Relaxed structures from a DFT study of Al(EtCp)Cl2 adsorbed on Al/Ir-terminated IrAl(110)

They can include metastable forms and reference structures, such as a clean host or a free molecule. Learned potentials proposed many of the starting structures, and made any amorphous part.

A slab (Al57C7Cl2H9Ir56), relaxed in rev-vdW-DF2 with the first 56 atoms held:
131
Lattice="14.7277 0 0 -4.9092 12.1497 0 0 0 25" pbc="T T F"
Al 3.682 0 6
Al 11.046 0 6
Ir 1.227 0.868 6
Ir 8.591 0.868 6
Al 6.137 1.736 6
Al 13.5 1.736 6
Ir 3.682 2.603 6
Ir 11.046 2.603 6
Al 1.227 3.471 6
Al 8.591 3.471 6
Ir -1.227 4.339 6
Ir 6.137 4.339 6
Al 3.682 5.207 6
Al 11.046 5.207 6
Ir 1.227 6.075 6
Ir 8.591 6.075 6
Al -1.227 6.943 6
Al 6.137 6.943 6
Ir 3.682 7.811 6
Ir 11.046 7.811 6
Al 1.227 8.678 6
Al 8.591 8.678 6
Ir -1.227 9.546 6
Ir 6.137 9.546 6
Al -3.682 10.414 6
Al 3.682 10.414 6
Ir 1.227 11.282 6
Ir 8.591 11.282 6
Al 0 0 8.126
Al 7.364 0 8.126
Ir 4.909 0.868 8.126
Ir 12.273 0.868 8.126
Al 2.455 1.736 8.126
Al 9.819 1.736 8.126
Ir 0 2.603 8.126
Ir 7.364 2.603 8.126
Al 4.909 3.471 8.126
Al 12.273 3.471 8.126
Ir 2.455 4.339 8.126
Ir 9.819 4.339 8.126
Al 0 5.207 8.126
Al 7.364 5.207 8.126
Ir -2.455 6.075 8.126
Ir 4.909 6.075 8.126
Al 2.455 6.943 8.126
Al 9.819 6.943 8.126
Ir 0 7.811 8.126
Ir 7.364 7.811 8.126
Al -2.455 8.678 8.126
Al 4.909 8.678 8.126
Ir 2.455 9.546 8.126
Ir 9.819 9.546 8.126
Al 0 10.414 8.126
Al 7.364 10.414 8.126
Ir -2.455 11.282 8.126
Ir 4.909 11.282 8.126
Ir 1.252 0.843 10.213
Ir 8.592 0.862 10.192
Ir 3.689 2.602 10.191
Ir 11.037 2.605 10.189
Ir 6.134 4.344 10.191
Ir -1.243 4.359 10.205
Ir 1.225 6.095 10.192
Ir 8.584 6.076 10.193
Ir 3.681 7.817 10.196
Ir 11.038 7.817 10.244
Al 1.24 8.692 10.245
Ir 6.14 9.541 10.195
Ir -1.24 9.569 10.233
Ir 8.609 11.246 10.215
Ir 1.226 11.286 10.198
Al 3.692 0.01 10.286
Al 6.143 1.741 10.262
Al 13.496 1.74 10.258
Al 1.229 3.478 10.257
Al 8.58 3.464 10.26
Al 3.68 5.213 10.261
Al 11.036 5.201 10.277
Al -1.233 6.94 10.287
Al 6.128 6.941 10.259
Al 8.585 8.673 10.295
Al -3.68 10.41 10.293
Al 3.685 10.415 10.267
Al 6.136 12.148 10.255
Ir 4.942 0.889 12.279
Ir 12.249 0.851 12.263
Ir 0.002 2.627 12.256
Ir 7.36 2.6 12.275
Ir 2.479 4.345 12.266
Ir 9.782 4.309 12.268
Ir 4.9 6.081 12.271
Ir 12.253 6.054 12.342
Ir 0.012 7.8 12.316
Ir 7.325 7.788 12.281
Ir 2.456 9.545 12.267
Ir 4.909 11.288 12.269
Al 14.676 0.072 12.379
Al 2.476 1.779 12.444
Al 0.057 5.208 12.449
Al 9.772 6.91 12.412
Ir 9.862 9.565 12.422
Al 0.018 10.414 12.443
Ir -2.485 11.29 12.402
Al 7.385 0.009 12.518
Al 9.799 1.724 12.533
Al 12.258 3.422 12.453
Al 4.93 3.49 12.527
Al 7.334 5.182 12.528
Al 2.452 6.94 12.537
Al -2.436 8.666 12.489
Al 4.888 8.679 12.511
Al 7.336 10.398 12.454
C 10.09 10.487 14.425
C -3.456 11.411 14.409
Al -0.991 7.763 14.546
C 10.565 9.117 14.521
C -2.261 10.6 14.487
C -2.641 9.153 14.718
H 1.383 0.249 14.873
Cl -2.205 5.873 14.895
H 9.166 10.798 14.923
H 10.017 7.066 14.984
H -1.361 10.992 14.968
H 8.691 8.234 15.059
C 9.757 8.094 15.302
H -2.467 8.92 15.79
Cl 0.107 8.163 16.342
C 9.966 8.193 16.819
H 10.984 7.903 17.117
H 9.778 9.216 17.18
H 9.27 7.518 17.335

A slab (Al57C7Cl2H9Ir56), relaxed in rev-vdW-DF2 with the first 56 atoms held:
131
Lattice="14.7277 0 0 -4.9092 12.1497 0 0 0 25" pbc="T T F"
Al 3.682 0 6
Al 11.046 0 6
Ir 1.227 0.868 6
Ir 8.591 0.868 6
Al 6.137 1.736 6
Al 13.5 1.736 6
Ir 3.682 2.603 6
Ir 11.046 2.603 6
Al 1.227 3.471 6
Al 8.591 3.471 6
Ir -1.227 4.339 6
Ir 6.137 4.339 6
Al 3.682 5.207 6
Al 11.046 5.207 6
Ir 1.227 6.075 6
Ir 8.591 6.075 6
Al -1.227 6.943 6
Al 6.137 6.943 6
Ir 3.682 7.811 6
Ir 11.046 7.811 6
Al 1.227 8.678 6
Al 8.591 8.678 6
Ir -1.227 9.546 6
Ir 6.137 9.546 6
Al -3.682 10.414 6
Al 3.682 10.414 6
Ir 1.227 11.282 6
Ir 8.591 11.282 6
Al 0 0 8.126
Al 7.364 0 8.126
Ir 4.909 0.868 8.126
Ir 12.273 0.868 8.126
Al 2.455 1.736 8.126
Al 9.819 1.736 8.126
Ir 0 2.603 8.126
Ir 7.364 2.603 8.126
Al 4.909 3.471 8.126
Al 12.273 3.471 8.126
Ir 2.455 4.339 8.126
Ir 9.819 4.339 8.126
Al 0 5.207 8.126
Al 7.364 5.207 8.126
Ir -2.455 6.075 8.126
Ir 4.909 6.075 8.126
Al 2.455 6.943 8.126
Al 9.819 6.943 8.126
Ir 0 7.811 8.126
Ir 7.364 7.811 8.126
Al -2.455 8.678 8.126
Al 4.909 8.678 8.126
Ir 2.455 9.546 8.126
Ir 9.819 9.546 8.126
Al 0 10.414 8.126
Al 7.364 10.414 8.126
Ir -2.455 11.282 8.126
Ir 4.909 11.282 8.126
Ir 1.237 0.866 10.19
Ir 8.584 0.87 10.191
Ir 3.681 2.609 10.192
Ir 11.021 2.629 10.213
Ir 6.138 4.335 10.198
Ir -1.246 4.374 10.215
Ir 1.222 6.082 10.198
Ir 8.605 6.052 10.232
Al 6.124 6.929 10.245
Ir 3.683 7.804 10.195
Ir 11.054 7.803 10.245
Ir -1.219 9.543 10.197
Ir 6.139 9.526 10.191
Ir 1.229 11.277 10.191
Ir 8.606 11.262 10.205
Al 3.693 0.007 10.261
Al 6.13 1.731 10.262
Al 13.504 1.73 10.258
Al 1.229 3.472 10.255
Al 8.582 3.462 10.286
Al 3.68 5.205 10.266
Al 11.045 5.212 10.296
Al -1.225 6.946 10.291
Al 1.237 8.681 10.263
Al 8.597 8.681 10.284
Al -3.673 10.421 10.277
Al 3.685 10.409 10.258
Al 6.133 12.142 10.257
Ir 12.271 0.844 12.256
Ir 4.913 0.873 12.276
Ir 0.023 2.616 12.262
Ir 7.332 2.583 12.279
Ir 2.456 4.333 12.269
Ir 4.91 6.075 12.266
Ir 0.031 7.824 12.283
Ir 7.353 7.82 12.313
Ir 2.471 9.545 12.271
Ir 9.835 9.565 12.341
Ir -2.417 11.311 12.27
Ir 4.883 11.274 12.267
Al 9.797 1.691 12.444
Al 12.324 3.398 12.379
Ir 9.851 4.332 12.402
Al 0.027 5.208 12.443
Al 7.347 5.207 12.441
Ir 12.236 6.06 12.433
Al -2.421 8.713 12.407
Al 7.303 10.413 12.449
Al 0.016 0.046 12.452
Al 2.474 1.748 12.535
Al 4.889 3.462 12.519
Al 2.482 6.945 12.499
Al 9.8 6.954 12.492
Al 4.917 8.681 12.541
Al 0.034 10.441 12.515
Al 2.436 12.135 12.53
C 10.818 4.209 14.408
C 12.004 5.128 14.434
C 9.625 5.022 14.484
C 11.537 6.499 14.547
Al 8.35 7.856 14.546
H -0.412 7.507 14.617
C 10.009 6.467 14.722
H 10.885 3.22 14.87
H -1.803 4.797 14.921
Cl 9.534 9.762 14.894
H 8.723 4.634 14.964
H -2.694 8.555 15.022
C -2.462 7.538 15.39
C -0.961 7.385 15.578
H 9.828 6.698 15.795
H -0.685 6.403 15.992
Cl 7.244 7.439 16.333
H -0.585 8.159 16.262
H -2.94 7.503 16.389

A slab (Al57C7Cl2H9Ir56), relaxed in rev-vdW-DF2 with the first 56 atoms held:
131
Lattice="14.7277 0 0 -4.9092 12.1497 0 0 0 25" pbc="T T F"
Al 3.682 0 6
Al 11.046 0 6
Ir 1.227 0.868 6
Ir 8.591 0.868 6
Al 6.137 1.736 6
Al 13.5 1.736 6
Ir 3.682 2.603 6
Ir 11.046 2.603 6
Al 1.227 3.471 6
Al 8.591 3.471 6
Ir -1.227 4.339 6
Ir 6.137 4.339 6
Al 3.682 5.207 6
Al 11.046 5.207 6
Ir 1.227 6.075 6
Ir 8.591 6.075 6
Al -1.227 6.943 6
Al 6.137 6.943 6
Ir 3.682 7.811 6
Ir 11.046 7.811 6
Al 1.227 8.678 6
Al 8.591 8.678 6
Ir -1.227 9.546 6
Ir 6.137 9.546 6
Al -3.682 10.414 6
Al 3.682 10.414 6
Ir 1.227 11.282 6
Ir 8.591 11.282 6
Al 0 0 8.126
Al 7.364 0 8.126
Ir 4.909 0.868 8.126
Ir 12.273 0.868 8.126
Al 2.455 1.736 8.126
Al 9.819 1.736 8.126
Ir 0 2.603 8.126
Ir 7.364 2.603 8.126
Al 4.909 3.471 8.126
Al 12.273 3.471 8.126
Ir 2.455 4.339 8.126
Ir 9.819 4.339 8.126
Al 0 5.207 8.126
Al 7.364 5.207 8.126
Ir -2.455 6.075 8.126
Ir 4.909 6.075 8.126
Al 2.455 6.943 8.126
Al 9.819 6.943 8.126
Ir 0 7.811 8.126
Ir 7.364 7.811 8.126
Al -2.455 8.678 8.126
Al 4.909 8.678 8.126
Ir 2.455 9.546 8.126
Ir 9.819 9.546 8.126
Al 0 10.414 8.126
Al 7.364 10.414 8.126
Ir -2.455 11.282 8.126
Ir 4.909 11.282 8.126
Ir 1.225 0.875 10.196
Ir 8.579 0.874 10.249
Al 13.512 1.75 10.248
Ir 3.685 2.599 10.195
Ir 11.032 2.626 10.228
Ir -1.227 4.344 10.199
Ir 6.156 4.303 10.215
Ir 8.619 6.046 10.215
Ir 1.228 6.071 10.191
Ir 3.673 7.812 10.186
Ir 11.053 7.809 10.191
Ir -1.23 9.552 10.191
Ir 6.125 9.563 10.204
Ir 1.221 11.285 10.197
Ir 8.588 11.304 10.194
Al 3.675 -0.001 10.261
Al 6.131 1.732 10.3
Al 1.23 3.473 10.266
Al 8.593 3.464 10.296
Al 3.68 5.205 10.254
Al 11.06 5.216 10.282
Al -1.22 6.949 10.262
Al 6.133 6.947 10.256
Al 1.216 8.673 10.259
Al 8.594 8.684 10.256
Al -3.684 10.421 10.261
Al 3.673 10.408 10.277
Al 6.13 12.148 10.282
Ir 4.87 0.848 12.284
Ir 12.275 0.864 12.316
Ir 0.002 2.606 12.267
Ir 2.45 4.347 12.268
Ir -2.422 6.1 12.279
Ir 4.881 6.06 12.259
Ir -0.004 7.81 12.275
Ir 7.365 7.832 12.256
Ir 2.419 9.517 12.266
Ir 9.841 9.553 12.266
Ir -2.465 11.291 12.271
Ir 4.888 11.278 12.332
Ir 7.399 2.637 12.442
Al 12.294 3.468 12.445
Ir 9.816 4.331 12.394
Al 7.31 5.278 12.374
Al 9.838 6.983 12.436
Al 4.891 8.631 12.439
Al 7.421 10.416 12.449
Al 2.414 12.126 12.435
Al 14.719 0.001 12.537
Al 2.432 1.738 12.513
Al 9.819 1.721 12.499
Al 4.87 3.456 12.452
Al 0.019 5.22 12.521
Al 2.432 6.932 12.533
Al -2.434 8.699 12.527
Al -0.031 10.393 12.525
C 7.661 3.69 14.382
C 8.895 4.539 14.386
C 10.029 3.65 14.501
Al 11.265 0.845 14.555
C 8.035 2.292 14.569
C 9.561 2.229 14.771
H 8.874 5.531 14.843
H 6.755 4.07 14.865
Cl 5.39 10.966 14.854
H 2.42 11.59 14.862
H 10.955 3.996 14.968
H 6.07 1.686 15.157
C 7.103 1.534 15.513
C 7.341 0.057 15.779
H 9.729 1.998 15.845
Cl 12.352 1.318 16.34
H 3.393 12.026 16.275
H 1.635 11.815 16.429
H 7.177 2.061 16.485
